Relaxed structures from a DFT study of an N vacancy near the interface of Si3N4 on the polar faces of GaN

They can include metastable forms and reference structures, such as a clean host or a free molecule. Learned potentials proposed many of the starting structures, and made any amorphous part.

A periodic cell (Ga75H21N145Si50, net moment 1 μB), relaxed in r2SCAN:
291
Lattice="11.4786 0 0 -0.4415 11.4701 0 -0.2932 -0.2245 23.9293" pbc="T T T"
H 7.251 10.295 0.016
N 10.165 1.233 0.445
N 0.038 6.627 0.544
N 9.187 4.403 0.687
N 1.689 0.432 0.834
N 6.998 1.966 0.796
N 3.846 2.714 0.833
N 0.769 3.566 0.833
N 6.138 4.981 0.762
N 2.169 8.857 0.826
N 10.541 9.634 0.78
N 4.312 11.09 0.772
N 3.061 5.776 0.862
N 8.307 7.354 0.927
N 5.267 8.078 0.889
N 7.421 10.403 1.005
Ga 8.742 2.499 1.25
Ga 10.138 7.838 1.344
Ga 9.235 10.971 1.312
Ga 6.534 0.273 1.443
Ga 3.377 0.901 1.444
Ga 0.407 1.679 1.357
Ga 5.696 3.172 1.404
Ga 10.955 4.873 1.417
Ga 4.755 6.261 1.409
Ga 1.787 7.029 1.363
Ga 0.843 10.183 1.38
Ga 2.588 4.084 1.46
Ga 7.85 5.559 1.46
Ga 3.919 9.339 1.484
Ga 7.001 8.615 1.555
N 0.354 1.74 3.334
N 8.795 2.503 3.269
N 10.965 4.83 3.337
N 1.689 7.088 3.348
N 10.103 7.845 3.308
N 9.218 10.936 3.294
N 6.53 0.195 3.396
N 3.471 0.946 3.397
N 5.651 3.259 3.365
N 2.567 4 3.403
N 7.873 5.548 3.38
N 4.811 6.315 3.381
N 3.905 9.363 3.405
N 0.812 10.122 3.356
N 6.999 8.611 3.459
Ga 1.679 0.448 3.983
Ga 10.089 1.235 3.988
Ga 7.009 1.994 3.954
Ga 3.897 2.732 4.023
Ga 0.8 3.508 3.996
Ga 9.209 4.265 3.981
Ga 6.098 5.028 4.016
Ga 3.019 5.805 3.979
Ga -0.055 6.6 4.013
Ga 8.348 7.334 4.014
Ga 2.117 8.86 4.016
Ga 10.528 9.645 3.971
Ga 7.453 10.426 4.002
Ga 4.34 11.156 4.049
Ga 5.224 8.082 4.052
N 6.998 1.984 5.925
N 9.207 4.272 5.933
N 3.007 5.803 5.945
N 10.52 9.644 5.932
N 1.678 0.454 5.958
N 10.085 1.22 5.953
N 3.89 2.74 5.974
N 0.799 3.509 5.953
N 6.104 5.029 5.958
N -0.076 6.58 5.96
N 8.334 7.341 5.955
N 5.215 8.093 5.987
N 2.118 8.872 5.967
N 7.446 10.411 5.955
N 4.333 11.157 5.993
Ga 6.549 0.206 6.592
Ga 3.436 0.962 6.619
Ga 0.371 1.729 6.622
Ga 8.754 2.488 6.58
Ga 5.662 3.238 6.586
Ga 2.566 4.021 6.6
Ga 10.971 4.788 6.592
Ga 7.873 5.549 6.559
Ga 4.769 6.296 6.591
Ga 1.699 7.083 6.596
Ga 10.094 7.875 6.599
Ga 6.993 8.622 6.571
Ga 3.881 9.37 6.606
Ga 0.798 10.148 6.62
Ga 9.209 10.907 6.606
N 8.745 2.489 8.533
N 5.65 3.228 8.536
N 10.979 4.792 8.546
N 7.862 5.558 8.498
N 4.764 6.282 8.537
N 1.694 7.086 8.541
N 10.093 7.902 8.549
N 6.979 8.622 8.515
N 3.87 9.355 8.544
N 6.532 0.191 8.554
N 3.43 0.962 8.575
N 0.376 1.727 8.595
N 2.561 4.016 8.56
N 0.799 10.144 8.594
N 9.205 10.903 8.567
Ga 9.192 4.292 9.12
Ga 6.103 5.01 9.142
Ga 8.319 7.348 9.111
Ga 5.209 8.077 9.123
Ga 10.075 1.222 9.191
Ga 6.979 1.974 9.184
Ga 3.88 2.745 9.216
Ga 0.816 3.513 9.246
Ga 2.99 5.798 9.203
Ga -0.077 6.603 9.154
Ga 2.115 8.856 9.227
Ga 7.431 10.396 9.175
Ga 4.303 11.137 9.173
Ga 1.692 0.439 9.283
Ga 10.53 9.671 9.29
N 9.183 4.326 11.044
N 8.319 7.364 11.028
N 10.052 1.235 11.129
N 6.103 4.974 11.09
N -0.101 6.645 11.081
N 5.209 8.037 11.054
N 7.419 10.391 11.141
N 4.263 11.086 11.11
N 6.978 1.955 11.153
N 3.874 2.75 11.172
N 0.803 3.528 11.246
N 2.97 5.802 11.151
N 2.122 8.828 11.187
N 1.699 0.423 11.265
N 10.535 9.729 11.335
Ga 6.464 0.145 11.707
Ga 8.761 2.552 11.694
Ga 10.936 4.869 11.664
Ga 7.838 5.596 11.67
Ga 4.768 6.246 11.7
Ga 6.963 8.584 11.653
Ga 3.911 9.275 11.748
Ga 5.647 3.207 11.773
Ga 1.639 7.051 11.837
Ga 10.04 7.9 11.77
Ga 3.473 0.956 11.866
Ga 0.334 1.707 11.856
Ga 2.582 4.047 11.927
Ga 9.116 10.995 11.865
Ga 0.913 10.103 12.02
H 3.745 1.089 13.441
H 0.198 1.509 13.393
N 6.125 -0.029 13.544
N 8.965 2.926 13.548
N 6.916 8.265 13.528
N 10.75 5.225 13.599
N 8.011 5.701 13.587
N 4.979 6.091 13.596
N 9.871 7.825 13.701
N 4.031 8.667 13.745
N 2.933 4.261 13.8
N 1.333 7.149 13.761
N 9.061 -0.025 13.918
N 5.575 3.114 13.866
H -0.045 4.571 14.019
N 1.558 9.819 13.974
H 6.544 3.379 14.079
Si 9.124 4.551 14.074
Si 8.258 7.34 14.111
H 4.235 9.605 14.125
Si 5.461 7.597 14.196
Si -0.291 6.866 14.303
H 0.429 2.665 14.448
Si 4.54 4.632 14.352
Si 2.363 8.332 14.497
H 9.35 10.941 14.466
Si 5.628 1.302 14.579
Si 6.995 11.143 14.601
Si 8.86 1.69 14.709
N 0.532 3.408 15.145
N 7.282 1.342 15.271
Si 2.16 3.898 15.273
Si 0.912 10.605 15.277
N 1.524 0.815 15.512
N 9.181 4.325 15.744
N 3.367 2.728 15.85
N 10.699 10.625 15.753
N 4.694 0.431 15.901
N 10.101 1.826 15.924
N 5.766 7.626 15.897
N 6.706 10.116 15.907
N -0.448 6.849 16.044
N 4.695 4.831 16.079
Si 10.598 3.461 16.172
N 2.85 8.039 16.173
Si -0.091 0.805 16.311
Si 3.042 1.159 16.283
H 9.054 5.131 16.345
N 1.928 5.262 16.397
Si 7.243 8.494 16.371
Si 4.446 7.912 16.899
N 1.376 10.069 16.916
Si 5.35 10.816 16.901
H 6.43 2.06 17.041
Si 4.538 3.34 16.979
Si 9.774 7.751 16.968
Si 3.434 5.399 17.195
Si 0.47 5.777 17.153
Si -0.264 10.231 17.377
N 4.317 9.551 17.535
N 11.05 4.229 17.605
Si 2.573 9.159 17.612
N 5.707 2.354 17.704
N 2.636 1.346 17.933
H 6.809 6.051 17.851
N -0.092 0.353 18.044
N 9.381 6.497 18.087
N 4.084 6.69 18.096
N 7.137 8.735 18.129
N 10.465 8.945 18.069
N 6.901 0.102 18.154
N 3.495 4.005 18.191
H 2.144 0.588 18.379
N 0.618 6.739 18.599
H 8.742 2.138 18.681
Si 7.933 6.004 18.802
Si 2.679 2.733 18.934
Si 7.423 10.336 18.861
Si 5.95 1.26 19.127
N 9.651 2.212 19.132
Si 10.063 3.894 19.052
N 8.362 4.434 19.321
N 2.122 8.854 19.346
Si 10.383 0.7 19.44
Si 10.567 6.535 19.371
N 9.012 10.679 19.528
Si 6.525 8.117 19.705
Si 10.162 9.322 19.734
Si 4.292 6.273 19.82
N 5 -0.06 19.935
Si 1.619 7.265 19.947
N 1.293 3.027 19.952
N 3.804 2.315 20.136
N 10.925 4.989 20.073
N 5.443 4.899 20.162
N 6.412 2.471 20.348
N 2.582 5.858 20.269
N 7.509 6.855 20.265
N 9.915 7.778 20.349
N 4.915 7.923 20.262
N 6.665 9.748 20.296
Si 7.126 4.038 20.427
N 2.166 0.318 20.504
Si 1.125 4.655 20.603
Si 1.747 10.063 20.609
N 0.007 9.887 20.719
Si 3.8 0.748 20.786
Si 4.91 3.366 20.751
Si 4.807 9.736 20.791
N 11.009 0.943 21.147
Si 1.151 1.6 21.05
H -0.333 10.716 21.222
Si 8.703 7.37 21.484
N 0.728 7.359 21.574
H 0.208 8.237 21.555
N 3.17 9.875 21.678
Si 7.281 10.098 21.903
N 8.38 0.289 22.142
N 7.376 4.294 22.169
N 0.78 4.824 22.315
N 8.219 8.752 22.326
N 4.537 3.635 22.412
N 9.554 6.023 22.372
N 5.557 10.155 22.389
H 7.578 0.824 22.499
N 4.1 0.94 22.465
Si 9.816 1.262 22.503
N 1.693 2.303 22.533
N 10.131 3.034 22.523
H 5.516 6.12 22.562
Si -0.153 6.234 22.649
Si 8.978 4.393 22.839
Si 5.802 4.721 22.941
Si 3.445 2.406 23.039
Si 0.393 3.35 23.04
Si 4.076 10.829 22.951
H 1.932 8.627 23.733
H 10.174 9.393 23.688
H 7.958 7.28 23.845
H 5.013 7.905 23.798

A periodic cell (Ga75H21N145Si50, charge +3), relaxed in r2SCAN:
291
Lattice="11.4786 0 0 -0.4415 11.4701 0 -0.2932 -0.2245 23.9293" pbc="T T T"
H 7.244 10.289 0.022
N 10.16 1.234 0.44
N 0.031 6.635 0.538
N 9.182 4.406 0.686
N 6.99 1.969 0.806
N 3.838 2.719 0.837
N 0.758 3.574 0.832
N 6.13 4.985 0.765
N 2.169 8.863 0.82
N 10.537 9.639 0.775
N 4.298 11.098 0.779
N 1.683 0.449 0.898
N 3.051 5.779 0.915
N 8.3 7.356 0.927
N 5.264 8.084 0.887
N 7.416 10.404 1.009
Ga 8.739 2.504 1.258
Ga 9.229 10.972 1.319
Ga 0.375 1.703 1.372
Ga 5.691 3.18 1.416
Ga 10.944 4.882 1.424
Ga 4.774 6.274 1.419
Ga 1.761 7.051 1.375
Ga 10.126 7.846 1.35
Ga 0.833 10.168 1.384
Ga 6.532 0.269 1.452
Ga 3.398 0.911 1.469
Ga 2.57 4.063 1.474
Ga 7.848 5.563 1.468
Ga 3.919 9.342 1.493
Ga 6.999 8.616 1.565
N 0.356 1.743 3.336
N 8.796 2.505 3.266
N 10.967 4.834 3.34
N 1.692 7.091 3.347
N 10.106 7.848 3.308
N 0.816 10.128 3.35
N 9.221 10.937 3.294
N 6.534 0.197 3.399
N 3.472 0.949 3.406
N 5.654 3.26 3.369
N 2.569 4.007 3.406
N 7.874 5.55 3.383
N 4.809 6.317 3.38
N 3.91 9.365 3.408
N 7.002 8.611 3.465
Ga 1.68 0.452 3.995
Ga 10.088 1.234 3.992
Ga 7.014 1.994 3.962
Ga 3.903 2.736 4.032
Ga 0.799 3.513 4.003
Ga 9.209 4.268 3.986
Ga 6.103 5.03 4.023
Ga 3.022 5.81 3.993
Ga -0.057 6.603 4.019
Ga 8.352 7.335 4.021
Ga 2.126 8.866 4.021
Ga 10.528 9.646 3.974
Ga 7.457 10.425 4.008
Ga 5.23 8.087 4.059
Ga 4.348 11.155 4.058
N 7.009 1.983 5.928
N 9.216 4.272 5.936
N 3.02 5.803 5.949
N 10.534 9.643 5.933
N 1.69 0.453 5.96
N 10.097 1.22 5.951
N 3.9 2.74 5.977
N 0.813 3.507 5.953
N 6.113 5.031 5.963
N -0.064 6.582 5.963
N 8.346 7.341 5.962
N 5.227 8.093 5.992
N 2.131 8.872 5.967
N 7.456 10.41 5.959
N 4.344 11.157 5.998
Ga 6.562 0.205 6.594
Ga 3.447 0.961 6.621
Ga 0.382 1.727 6.621
Ga 8.765 2.486 6.578
Ga 5.674 3.237 6.585
Ga 2.578 4.021 6.603
Ga 10.983 4.787 6.586
Ga 7.886 5.55 6.562
Ga 4.782 6.298 6.597
Ga 1.713 7.084 6.595
Ga 10.105 7.875 6.6
Ga 7.006 8.621 6.575
Ga 3.895 9.369 6.61
Ga 0.812 10.148 6.62
Ga 9.22 10.908 6.601
N 8.763 2.483 8.532
N 5.666 3.224 8.538
N 11.001 4.786 8.542
N 7.881 5.557 8.51
N 4.783 6.284 8.546
N 1.72 7.083 8.541
N 7.001 8.619 8.529
N 6.551 0.188 8.558
N 3.451 0.96 8.578
N 0.397 1.722 8.595
N 2.582 4.013 8.564
N 10.111 7.898 8.56
N 3.894 9.351 8.553
N 0.825 10.144 8.595
N 9.223 10.902 8.563
Ga 9.216 4.281 9.1
Ga 6.115 5.005 9.129
Ga -0.049 6.594 9.133
Ga 8.338 7.348 9.112
Ga 5.232 8.075 9.128
Ga 10.097 1.219 9.184
Ga 6.997 1.97 9.178
Ga 3.899 2.741 9.212
Ga 0.838 3.505 9.236
Ga 3.012 5.794 9.2
Ga 2.139 8.853 9.222
Ga 7.452 10.398 9.168
Ga 4.324 11.136 9.171
Ga 1.714 0.439 9.282
Ga 10.555 9.68 9.268
N 9.216 4.309 11.031
N 10.082 1.227 11.125
N 6.119 4.964 11.087
N -0.057 6.629 11.068
N 8.347 7.359 11.066
N 5.247 8.033 11.078
N 7.447 10.392 11.146
N 4.288 11.083 11.114
N 7 1.949 11.156
N 3.897 2.745 11.179
N 0.832 3.52 11.244
N 3.005 5.793 11.161
N 2.154 8.819 11.188
N 1.732 0.423 11.275
N 10.57 9.738 11.322
Ga 10.967 4.855 11.642
Ga 7.862 5.55 11.603
Ga 6.985 8.605 11.644
Ga 6.487 0.144 11.704
Ga 8.787 2.533 11.679
Ga 4.799 6.241 11.703
Ga 10.118 7.909 11.689
Ga 3.938 9.276 11.745
Ga 5.671 3.199 11.764
Ga 1.678 7.044 11.823
Ga 3.505 0.952 11.863
Ga 0.359 1.702 11.857
Ga 2.605 4.036 11.91
Ga 9.145 10.995 11.859
Ga 0.948 10.103 12.003
H 0.219 1.516 13.397
N 6.135 -0.053 13.543
H 3.834 1.113 13.453
N 8.988 2.91 13.532
N 10.777 5.209 13.585
N 8.041 5.668 13.562
N 5.023 6.081 13.61
N 6.991 8.258 13.587
N 9.942 7.819 13.655
N 2.957 4.259 13.818
N 1.38 7.119 13.764
Si 8.356 7.295 13.799
N 4.085 8.652 13.757
N 9.065 -0.029 13.921
N 5.586 3.117 13.88
H -0.024 4.548 14.002
N 1.592 9.792 13.962
H 6.559 3.367 14.095
Si 9.164 4.52 14.058
H 4.282 9.597 14.126
Si 5.505 7.582 14.219
Si -0.247 6.833 14.284
Si 4.577 4.626 14.366
Si 5.623 1.294 14.548
H 0.443 2.661 14.451
Si 2.407 8.318 14.488
H 9.362 10.941 14.466
Si 7.004 11.155 14.604
Si 8.867 1.683 14.699
N 0.534 3.406 15.151
N 7.281 1.349 15.256
Si 2.142 3.928 15.29
Si 0.918 10.574 15.256
N 1.541 0.785 15.506
N 9.18 4.306 15.729
N 10.696 10.616 15.693
N 4.688 0.459 15.897
N 10.108 1.815 15.918
N 3.334 2.762 15.876
N 5.818 7.618 15.923
N 6.685 10.146 15.925
N 10.995 6.833 16.018
N 4.698 4.842 16.092
Si 10.595 3.447 16.176
N 2.882 8.015 16.165
Si -0.088 0.785 16.285
Si 3.041 1.163 16.267
H 9.026 5.1 16.337
N 1.914 5.284 16.408
Si 7.189 8.57 16.46
Si 9.691 7.669 16.91
Si 4.465 7.912 16.91
N 1.327 9.992 16.892
Si 5.328 10.852 16.907
Si 4.543 3.358 16.992
H 6.426 2.073 17.06
Si 3.425 5.419 17.202
Si 0.442 5.78 17.152
Si -0.318 10.187 17.318
N 4.302 9.564 17.514
N 11.036 4.234 17.605
Si 2.561 9.142 17.6
N 5.689 2.354 17.713
N 2.614 1.345 17.92
H 6.767 6.034 17.871
N -0.109 0.309 18.014
N 10.307 8.931 17.963
N 9.337 6.467 18.077
N 4.09 6.697 18.106
N 6.871 0.119 18.167
N 3.478 4.008 18.189
N 7.11 8.763 18.175
H 2.029 0.617 18.306
H 8.757 2.125 18.632
N 0.576 6.766 18.584
Si 7.894 5.98 18.815
Si 2.662 2.725 18.936
Si 7.386 10.366 18.896
Si 5.915 1.263 19.146
N 9.653 2.203 19.107
Si 10.051 3.884 19.053
N 8.352 4.422 19.341
N 2.126 8.843 19.33
Si 10.378 0.689 19.421
Si 10.538 6.531 19.361
N 8.984 10.687 19.515
Si 6.509 8.13 19.742
Si 10.104 9.315 19.663
Si 4.281 6.281 19.83
N 4.979 -0.068 19.943
Si 1.595 7.27 19.934
N 1.289 3.026 19.961
N 3.808 2.304 20.115
N 10.925 4.993 20.063
N 5.426 4.899 20.159
N 2.557 5.86 20.251
N 7.494 6.855 20.274
N 9.876 7.781 20.323
N 4.898 7.926 20.279
N 6.643 9.761 20.324
N 6.392 2.469 20.359
Si 7.121 4.022 20.447
N 2.144 0.318 20.493
Si 1.126 4.657 20.604
N -0.021 9.882 20.608
Si 1.727 10.062 20.576
Si 3.776 0.74 20.789
Si 4.889 3.369 20.757
Si 4.782 9.738 20.809
N 10.991 0.932 21.137
Si 1.128 1.591 21.052
H -0.377 10.697 21.129
N 0.687 7.365 21.546
Si 8.687 7.371 21.498
H 0.169 8.244 21.528
N 3.137 9.88 21.674
Si 7.259 10.106 21.928
N 8.358 0.295 22.147
N 7.361 4.291 22.177
N 0.775 4.828 22.314
N 8.202 8.753 22.331
N 4.512 3.641 22.414
N 9.546 6.021 22.362
N 5.528 10.152 22.406
H 7.559 0.835 22.503
N 4.078 0.941 22.465
Si 9.801 1.259 22.503
N 1.671 2.289 22.542
N 10.121 3.035 22.513
H 5.496 6.119 22.558
Si -0.167 6.237 22.652
Si 8.966 4.391 22.844
Si 5.788 4.724 22.948
Si 3.431 2.405 23.047
Si 0.372 3.349 23.04
Si 4.052 10.831 22.962
H 1.935 8.633 23.728
H 10.167 9.396 23.683
H 7.945 7.283 23.847
H 5.015 7.915 23.797

A periodic cell (Ga75H21N145Si50, charge +3), relaxed in r2SCAN:
291
Lattice="11.4786 0 0 -0.4415 11.4701 0 -0.2932 -0.2245 23.9293" pbc="T T T"
H 7.265 10.291 0.012
N 10.162 1.228 0.443
N 0.036 6.628 0.537
N 9.182 4.402 0.685
N 6.994 1.965 0.803
N 3.848 2.712 0.831
N 0.764 3.563 0.84
N 6.132 4.981 0.755
N 2.168 8.859 0.826
N 10.54 9.637 0.778
N 4.311 11.084 0.767
N 1.686 0.446 0.895
N 3.054 5.774 0.909
N 8.303 7.353 0.925
N 5.265 8.079 0.887
N 7.42 10.401 1.002
Ga 8.74 2.5 1.265
Ga 9.23 10.969 1.326
Ga 0.378 1.695 1.384
Ga 5.696 3.178 1.417
Ga 10.945 4.872 1.428
Ga 4.774 6.269 1.42
Ga 1.767 7.045 1.384
Ga 10.127 7.845 1.354
Ga 0.834 10.167 1.392
Ga 6.538 0.265 1.452
Ga 3.404 0.903 1.462
Ga 2.578 4.059 1.475
Ga 7.847 5.562 1.466
Ga 3.92 9.337 1.496
Ga 7 8.616 1.564
N 0.351 1.746 3.344
N 8.791 2.509 3.27
N 10.962 4.837 3.341
N 10.102 7.852 3.309
N 9.216 10.943 3.298
N 6.53 0.201 3.398
N 3.467 0.952 3.402
N 5.651 3.264 3.368
N 2.565 4.01 3.409
N 7.869 5.554 3.38
N 4.804 6.32 3.38
N 1.687 7.093 3.352
N 3.903 9.369 3.409
N 0.811 10.134 3.356
N 6.996 8.617 3.463
Ga 1.676 0.456 4.003
Ga 10.081 1.239 4.002
Ga 7.008 1.999 3.969
Ga 3.898 2.74 4.033
Ga 0.793 3.518 4.01
Ga 9.203 4.274 3.992
Ga 6.099 5.035 4.025
Ga 3.017 5.814 4
Ga -0.064 6.607 4.025
Ga 8.345 7.34 4.022
Ga 2.118 8.87 4.027
Ga 10.522 9.652 3.982
Ga 7.452 10.43 4.013
Ga 5.225 8.091 4.061
Ga 4.343 11.16 4.058
N 6.997 1.997 5.933
N 9.204 4.286 5.939
N 10.519 9.656 5.938
N 1.675 0.466 5.966
N 10.082 1.234 5.96
N 3.888 2.752 5.978
N 0.796 3.521 5.961
N 6.102 5.044 5.964
N 3.006 5.816 5.955
N -0.08 6.592 5.967
N 8.333 7.353 5.96
N 5.214 8.103 5.992
N 2.114 8.884 5.972
N 7.444 10.422 5.962
N 4.33 11.17 5.998
Ga 6.55 0.218 6.597
Ga 3.433 0.974 6.623
Ga 0.367 1.741 6.633
Ga 8.753 2.505 6.592
Ga 5.663 3.253 6.593
Ga 2.562 4.033 6.606
Ga 10.965 4.802 6.604
Ga 7.874 5.565 6.569
Ga 4.77 6.309 6.604
Ga 1.692 7.096 6.605
Ga 10.089 7.888 6.608
Ga 6.994 8.631 6.579
Ga 3.88 9.379 6.608
Ga 0.793 10.161 6.631
Ga 9.207 10.921 6.614
N 8.745 2.514 8.544
N 5.649 3.249 8.545
N 7.863 5.582 8.509
N 1.688 7.102 8.549
N 6.981 8.634 8.526
N 6.531 0.206 8.558
N 3.427 0.98 8.58
N 0.374 1.743 8.608
N 2.557 4.031 8.565
N 10.972 4.81 8.562
N 4.765 6.3 8.551
N 10.087 7.92 8.561
N 3.87 9.369 8.55
N 0.796 10.165 8.607
N 9.205 10.924 8.576
Ga 9.183 4.316 9.139
Ga 8.319 7.367 9.133
Ga 5.213 8.095 9.129
Ga 10.069 1.244 9.199
Ga 6.98 1.991 9.18
Ga 3.88 2.764 9.208
Ga 0.811 3.531 9.247
Ga 6.111 5.031 9.151
Ga 2.987 5.814 9.195
Ga -0.084 6.623 9.163
Ga 2.112 8.873 9.223
Ga 7.432 10.41 9.171
Ga 4.302 11.154 9.161
Ga 1.689 0.459 9.289
Ga 10.525 9.688 9.294
N 10.045 1.267 11.144
N 9.166 4.364 11.074
N 6.118 5.001 11.105
N 2.969 5.816 11.149
N -0.109 6.669 11.098
N 8.322 7.392 11.065
N 5.214 8.059 11.072
N 7.42 10.407 11.138
N 4.256 11.105 11.105
N 6.979 1.971 11.151
N 3.877 2.77 11.174
N 2.117 8.848 11.186
N 1.705 0.451 11.295
N 0.8 3.551 11.255
N 10.528 9.751 11.352
Ga 6.467 0.161 11.68
Ga 8.751 2.584 11.704
Ga 10.929 4.889 11.661
Ga 7.834 5.641 11.728
Ga 4.766 6.26 11.678
Ga 6.966 8.613 11.67
Ga 3.903 9.296 11.736
Ga 3.489 0.979 11.839
Ga 5.658 3.229 11.755
Ga 1.641 7.07 11.814
Ga 10.041 7.927 11.8
Ga 0.327 1.734 11.862
Ga 2.582 4.062 11.903
Ga 9.108 11.022 11.859
Ga 0.903 10.121 12.008
H 0.17 1.557 13.403
N 6.096 -0.058 13.506
H 3.906 1.159 13.465
N 8.904 2.977 13.572
N 10.741 5.233 13.607
N 4.963 6.095 13.581
N 6.906 8.289 13.562
N 8.009 5.788 13.681
N 1.355 7.133 13.749
N 4.007 8.675 13.742
N 5.583 3.127 13.832
N 2.967 4.244 13.801
N 9.903 7.849 13.771
N 9.018 -0.005 13.915
H -0.056 4.571 14.01
N 1.525 9.81 13.971
H 6.56 3.346 14.061
Si 9.104 4.594 14.109
H 4.226 9.612 14.12
Si 8.277 7.434 14.21
Si 5.425 7.607 14.172
Si 4.595 4.618 14.337
Si -0.262 6.846 14.29
H 0.416 2.698 14.409
Si 5.526 1.278 14.488
Si 2.35 8.339 14.485
H 9.311 10.971 14.463
Si 6.947 11.156 14.581
Si 8.794 1.705 14.692
N 0.54 3.408 15.144
N 7.208 1.344 15.232
Si 2.182 3.858 15.262
Si 0.867 10.607 15.257
N 1.501 0.818 15.488
N 10.658 10.652 15.743
N 3.374 2.699 15.836
N 9.21 4.377 15.783
N 4.649 0.404 15.879
N 10.055 1.837 15.896
N 5.68 7.614 15.875
N 6.608 10.132 15.881
N -0.268 6.736 16.048
N 4.768 4.778 16.067
Si 10.585 3.444 16.153
N 2.796 8.045 16.182
Si -0.122 0.837 16.271
Si 3.019 1.128 16.263
Si 7.11 8.517 16.308
N 2.022 5.189 16.413
H 9.132 5.203 16.364
Si 4.585 3.285 16.948
Si 4.389 7.913 16.892
N 1.327 10.078 16.905
Si 5.309 10.829 16.89
H 6.45 1.984 17.016
Si 3.533 5.345 17.19
Si 0.56 5.564 17.151
Si 10.577 7.504 17.405
Si -0.302 10.304 17.363
N 4.275 9.555 17.535
N -0.38 4.125 17.619
Si 2.536 9.184 17.594
N 5.726 2.285 17.677
H 6.87 6.043 17.774
N 2.626 1.324 17.915
N -0.12 0.403 18.029
N 6.893 0.078 18.144
N 9.468 6.469 18.149
N 4.102 6.669 18.077
N 7.149 8.722 18.073
N 10.452 9.022 18.089
N 3.563 3.954 18.178
H 2.088 0.589 18.347
N 0.466 6.774 18.516
H 8.676 2.129 18.755
Si 7.962 6.015 18.759
Si 7.426 10.32 18.835
Si 2.72 2.696 18.924
Si 5.95 1.238 19.13
Si 10.058 3.847 19.053
N 9.606 2.195 19.157
N 8.386 4.452 19.321
N 2.068 8.84 19.326
Si 10.368 0.7 19.447
N 9.01 10.672 19.531
Si 10.524 6.425 19.558
Si 6.521 8.107 19.665
Si 4.297 6.269 19.792
Si 10.15 9.337 19.786
N 5.012 -0.09 19.935
Si 1.587 7.273 19.931
N 1.358 3.001 19.969
N 3.861 2.266 20.1
N 5.434 4.895 20.149
N 10.983 4.894 20.088
N 2.524 5.839 20.168
N 7.514 6.853 20.224
N 4.908 7.913 20.233
N 6.436 2.478 20.322
N 6.674 9.725 20.272
Si 7.136 4.053 20.419
N 9.905 7.779 20.384
N 2.169 0.3 20.49
Si 1.181 4.61 20.631
Si 1.74 10.052 20.619
Si 4.923 3.35 20.739
Si 3.807 0.715 20.782
Si 4.81 9.719 20.781
N 0.001 9.873 20.771
N 11.009 0.935 21.142
Si 1.155 1.574 21.052
H -0.33 10.712 21.266
N 0.703 7.318 21.526
Si 8.673 7.363 21.5
H 0.201 8.21 21.542
N 3.166 9.855 21.666
Si 7.27 10.089 21.893
N 8.375 0.279 22.134
N 7.37 4.3 22.16
N 0.811 4.808 22.334
N 9.56 5.999 22.344
N 8.194 8.74 22.332
N 4.528 3.623 22.395
N 5.553 10.137 22.372
H 7.573 0.811 22.496
N 4.099 0.921 22.459
Si 9.81 1.253 22.511
N 1.686 2.269 22.546
N 10.131 3.027 22.521
H 5.491 6.111 22.547
Si -0.152 6.208 22.666
Si 8.971 4.377 22.844
Si 5.793 4.718 22.938
Si 3.451 2.387 23.041
Si 4.079 10.811 22.951
Si 0.385 3.328 23.05
H 1.936 8.632 23.734
H 10.174 9.396 23.686
H 7.944 7.286 23.846
H 5.015 7.909 23.796
